Relaxed structures: Cmcm HfGe2(010) on Fm-3m Cu(100)

4 cells of HfGe2(010) on 9 of Cu(100), with [100] along [011]; the film is strained by +1.4% and +0.2% in the plane and −0.6% along its normal. The learned potential PET-MAD placed the film on the substrate, for up to three pairs of terminations. DFT then relaxed up to 6 Å on each side of the interface, with the rest of the substrate held and the rest of the film rigid, and the same atoms of each slab alone.

The interface (63 Cu, 32 Ge and 16 Hf atoms), relaxed in r2SCAN+rVV10:
111
Lattice="7.5718 0 0 0 7.5718 0 0 0 38.4" pbc="T T F"
Cu 0 2.523 6.61
Cu 2.524 2.523 6.61
Cu 5.048 2.523 6.61
Cu 0 5.047 6.61
Cu 2.524 5.047 6.61
Cu 5.048 5.047 6.61
Cu 0 7.57 6.61
Cu 2.524 7.57 6.61
Cu 5.048 7.57 6.61
Cu 1.261 1.261 8.328
Cu 3.785 1.261 8.328
Cu 6.309 1.261 8.328
Cu 1.261 3.784 8.328
Cu 3.785 3.784 8.328
Cu 6.309 3.784 8.328
Cu 1.261 6.308 8.328
Cu 3.785 6.308 8.328
Cu 6.309 6.308 8.328
Cu 0.001 0.001 10.106
Cu 2.525 0.001 10.106
Cu 5.048 0.001 10.106
Cu 0.001 2.525 10.106
Cu 2.525 2.525 10.106
Cu 5.048 2.525 10.106
Cu 0.001 5.049 10.106
Cu 2.525 5.049 10.106
Cu 5.048 5.049 10.106
Cu 1.262 1.262 11.86
Cu 3.786 1.262 11.86
Cu 6.31 1.262 11.86
Cu 1.262 3.786 11.86
Cu 3.786 3.786 11.86
Cu 6.31 3.786 11.86
Cu 1.262 6.31 11.86
Cu 3.786 6.31 11.86
Cu 6.31 6.31 11.86
Cu 0 0.014 13.645
Cu 2.498 0.029 13.636
Cu 5.074 0.029 13.636
Cu 2.511 2.524 13.645
Cu 5.06 2.524 13.645
Cu 0 5.033 13.645
Cu 2.497 5.019 13.636
Cu 5.074 5.019 13.636
Cu 0 2.524 13.659
Cu 3.786 6.31 15.251
Cu 3.786 1.298 15.387
Cu 3.784 3.75 15.387
Cu 1.228 6.31 15.38
Cu 6.343 6.309 15.38
Cu 1.228 1.296 15.485
Cu 6.344 1.295 15.485
Cu 1.227 3.752 15.485
Cu 6.342 3.751 15.485
Cu 2.547 5.074 17.027
Cu 5.022 5.072 17.027
Cu 2.55 7.547 17.027
Cu 5.023 7.545 17.026
Cu 2.517 2.524 17.284
Cu 5.052 2.523 17.283
Cu 7.57 5.058 17.286
Cu 0.001 7.559 17.285
Cu 7.57 2.522 17.494
Ge 3.785 6.308 18.932
Hf 1.854 0.655 19.458
Hf 5.714 0.655 19.458
Hf 1.855 4.388 19.458
Hf 5.714 4.388 19.458
Ge 3.784 2.521 19.557
Ge 7.57 6.307 19.671
Ge 7.57 2.521 19.961
Ge 3.784 0.587 21.493
Ge 3.784 4.455 21.493
Ge 7.57 0.614 21.73
Ge 7.57 4.428 21.73
Hf 1.926 2.521 22.382
Hf 5.643 2.521 22.381
Hf 1.893 6.307 22.359
Hf 5.676 6.307 22.359
Ge 1.89 0.628 24.525
Ge 5.676 0.628 24.525
Ge 3.785 2.52 24.525
Ge 7.571 2.52 24.525
Ge 1.89 4.414 24.525
Ge 5.676 4.414 24.525
Ge 3.785 6.306 24.525
Ge 7.571 6.306 24.525
Hf 3.784 0.627 26.671
Hf 7.57 0.627 26.671
Hf 3.784 4.413 26.671
Hf 7.57 4.413 26.671
Ge 1.89 2.52 27.354
Ge 5.676 2.52 27.354
Ge 1.89 6.306 27.354
Ge 5.676 6.306 27.354
Ge 1.89 0.625 29.251
Ge 5.676 0.625 29.251
Ge 1.89 4.411 29.251
Ge 5.676 4.411 29.251
Hf 3.784 2.518 29.586
Hf 7.57 2.518 29.586
Hf 3.784 6.304 29.586
Hf 7.57 6.304 29.586
Ge 3.783 0.635 31.869
Ge 7.569 0.635 31.869
Ge 1.887 2.524 31.88
Ge 5.673 2.524 31.88
Ge 3.783 4.421 31.869
Ge 7.569 4.421 31.869
Ge 1.887 6.31 31.88
Ge 5.673 6.31 31.88

The strained slab of Cmcm HfGe2(010) alone (32 Ge and 16 Hf atoms), relaxed in r2SCAN+rVV10:
48
Lattice="7.5718 0 0 0 7.5718 0 0 0 25.6" pbc="T T F"
Ge 3.783 2.519 6.407
Ge 7.569 2.519 6.406
Ge 3.783 6.305 6.407
Ge 7.569 6.305 6.407
Hf 1.89 0.627 6.608
Hf 5.676 0.627 6.608
Hf 1.89 4.412 6.608
Hf 5.676 4.412 6.608
Ge 3.783 0.631 8.656
Ge 7.569 0.631 8.656
Ge 3.783 4.417 8.656
Ge 7.569 4.417 8.656
Hf 1.89 2.524 9.46
Hf 5.676 2.524 9.46
Hf 1.89 6.31 9.46
Hf 5.676 6.31 9.46
Ge 1.889 0.632 11.612
Ge 5.675 0.632 11.612
Ge 3.784 2.524 11.612
Ge 7.57 2.524 11.612
Ge 1.889 4.418 11.612
Ge 5.675 4.418 11.612
Ge 3.784 6.31 11.612
Ge 7.57 6.31 11.612
Hf 3.783 0.631 13.758
Hf 7.569 0.631 13.758
Hf 3.783 4.417 13.758
Hf 7.569 4.417 13.758
Ge 1.889 2.524 14.441
Ge 5.675 2.524 14.441
Ge 1.889 6.31 14.441
Ge 5.675 6.31 14.441
Ge 1.889 0.629 16.339
Ge 5.675 0.629 16.339
Ge 1.889 4.415 16.339
Ge 5.675 4.415 16.339
Hf 3.783 2.521 16.673
Hf 7.569 2.521 16.673
Hf 3.783 6.307 16.673
Hf 7.569 6.307 16.673
Ge 3.782 0.639 18.957
Ge 7.568 0.639 18.957
Ge 1.886 2.527 18.968
Ge 5.671 2.527 18.968
Ge 3.782 4.425 18.957
Ge 7.568 4.425 18.957
Ge 1.886 6.314 18.968
Ge 5.671 6.314 18.968

The interface (63 Cu, 32 Ge and 16 Hf atoms), relaxed in r2SCAN+rVV10:
111
Lattice="7.5718 0 0 0 7.5718 0 0 0 38.4" pbc="T T F"
Cu 0 2.523 6.66
Cu 2.524 2.523 6.66
Cu 5.048 2.523 6.66
Cu 0 5.047 6.66
Cu 2.524 5.047 6.66
Cu 5.048 5.047 6.66
Cu 0 7.57 6.66
Cu 2.524 7.57 6.66
Cu 5.048 7.57 6.66
Cu 1.261 1.261 8.378
Cu 3.785 1.261 8.378
Cu 6.309 1.261 8.378
Cu 1.261 3.784 8.378
Cu 3.785 3.784 8.378
Cu 6.309 3.784 8.378
Cu 1.261 6.308 8.378
Cu 3.785 6.308 8.378
Cu 6.309 6.308 8.378
Cu 0.001 0.001 10.156
Cu 2.525 0.001 10.156
Cu 5.048 0.001 10.156
Cu 0.001 2.525 10.156
Cu 2.525 2.525 10.156
Cu 5.048 2.525 10.156
Cu 0.001 5.049 10.156
Cu 2.525 5.049 10.156
Cu 5.048 5.049 10.156
Cu 1.262 1.262 11.91
Cu 3.786 1.262 11.91
Cu 6.31 1.262 11.91
Cu 1.262 3.786 11.91
Cu 3.786 3.786 11.91
Cu 6.31 3.786 11.91
Cu 1.262 6.31 11.91
Cu 3.786 6.31 11.91
Cu 6.31 6.31 11.91
Cu 2.523 0.006 13.675
Cu 0.017 2.51 13.681
Cu 2.525 2.522 13.691
Cu 5.031 2.512 13.682
Cu 0.011 5.064 13.683
Cu 2.523 5.051 13.681
Cu 5.035 5.064 13.684
Cu 0.002 7.57 13.688
Cu 5.045 7.571 13.687
Cu 6.31 1.262 15.443
Cu 1.261 3.796 15.444
Cu 3.785 3.799 15.444
Cu 6.311 3.777 15.386
Cu 6.306 6.309 15.445
Cu 1.28 1.24 15.484
Cu 3.771 1.239 15.484
Cu 1.293 6.333 15.482
Cu 3.751 6.339 15.484
Cu 5.067 2.535 17.203
Cu 7.561 2.529 17.212
Cu 2.529 2.554 17.182
Cu 5.055 5.031 17.178
Cu 7.556 5.025 17.18
Cu 5.048 7.566 17.231
Cu 7.567 7.559 17.215
Cu 2.52 5.067 17.265
Cu 2.516 0.06 17.599
Ge 6.281 5.931 19.2
Ge 6.276 2.046 19.34
Ge 0.646 3.965 19.303
Ge 4.331 3.959 19.282
Ge 0.618 0.177 19.523
Ge 4.366 0.177 19.53
Ge 2.492 2.05 19.508
Ge 2.492 5.879 19.538
Hf 0.587 2.093 21.61
Hf 4.391 2.092 21.615
Hf 0.597 5.869 21.65
Hf 4.38 5.869 21.654
Ge 6.274 3.986 22.21
Ge 2.488 0.2 22.291
Ge 6.275 0.192 22.259
Ge 2.49 3.975 22.257
Ge 2.489 2.088 24.03
Ge 6.274 2.088 24.03
Ge 2.489 5.874 24.03
Ge 6.274 5.874 24.03
Hf 0.595 0.196 24.714
Hf 4.381 0.196 24.714
Hf 0.595 3.982 24.714
Hf 4.381 3.982 24.714
Ge 2.488 0.194 26.86
Ge 6.274 0.194 26.86
Ge 0.593 2.088 26.86
Ge 4.379 2.088 26.86
Ge 2.488 3.98 26.86
Ge 6.274 3.98 26.86
Ge 0.593 5.874 26.86
Ge 4.379 5.874 26.86
Hf 2.489 2.086 28.987
Hf 6.275 2.086 28.987
Hf 2.489 5.872 28.987
Hf 6.275 5.872 28.987
Ge 0.595 0.194 29.689
Ge 4.38 0.194 29.689
Ge 0.595 3.98 29.689
Ge 4.38 3.98 29.689
Hf 2.489 0.189 31.667
Hf 6.274 0.189 31.667
Hf 2.489 3.975 31.667
Hf 6.274 3.975 31.667
Ge 0.598 2.082 31.836
Ge 4.384 2.082 31.836
Ge 0.598 5.868 31.836
Ge 4.384 5.868 31.836

The strained slab of Cmcm HfGe2(010) alone (32 Ge and 16 Hf atoms), relaxed in r2SCAN+rVV10:
48
Lattice="7.5718 0 0 0 7.5718 0 0 0 25.6" pbc="T T F"
Ge 0.599 0.202 6.334
Ge 4.385 0.202 6.33
Ge 0.599 3.988 6.336
Ge 4.385 3.988 6.334
Ge 2.491 2.095 6.641
Ge 6.277 2.095 6.641
Ge 2.492 5.882 6.641
Ge 6.277 5.882 6.641
Hf 0.599 2.095 8.875
Hf 4.385 2.095 8.875
Hf 0.599 5.881 8.875
Hf 4.385 5.881 8.875
Ge 2.492 0.202 9.3
Ge 6.278 0.202 9.3
Ge 2.492 3.988 9.301
Ge 6.278 3.988 9.301
Ge 2.492 2.095 11.175
Ge 6.278 2.095 11.175
Ge 2.492 5.881 11.175
Ge 6.278 5.881 11.175
Hf 0.599 0.203 11.859
Hf 4.384 0.203 11.859
Hf 0.599 3.989 11.859
Hf 4.384 3.989 11.859
Ge 2.491 0.201 14.005
Ge 6.277 0.201 14.005
Ge 0.596 2.095 14.005
Ge 4.382 2.095 14.005
Ge 2.491 3.987 14.005
Ge 6.277 3.987 14.005
Ge 0.596 5.881 14.005
Ge 4.382 5.881 14.005
Hf 2.492 2.092 16.132
Hf 6.278 2.092 16.132
Hf 2.492 5.878 16.132
Hf 6.278 5.878 16.132
Ge 0.598 0.201 16.834
Ge 4.384 0.201 16.834
Ge 0.598 3.987 16.834
Ge 4.384 3.987 16.834
Hf 2.492 0.196 18.812
Hf 6.278 0.196 18.812
Hf 2.492 3.982 18.812
Hf 6.278 3.982 18.812
Ge 0.602 2.089 18.981
Ge 4.387 2.089 18.981
Ge 0.602 5.875 18.981
Ge 4.387 5.875 18.981
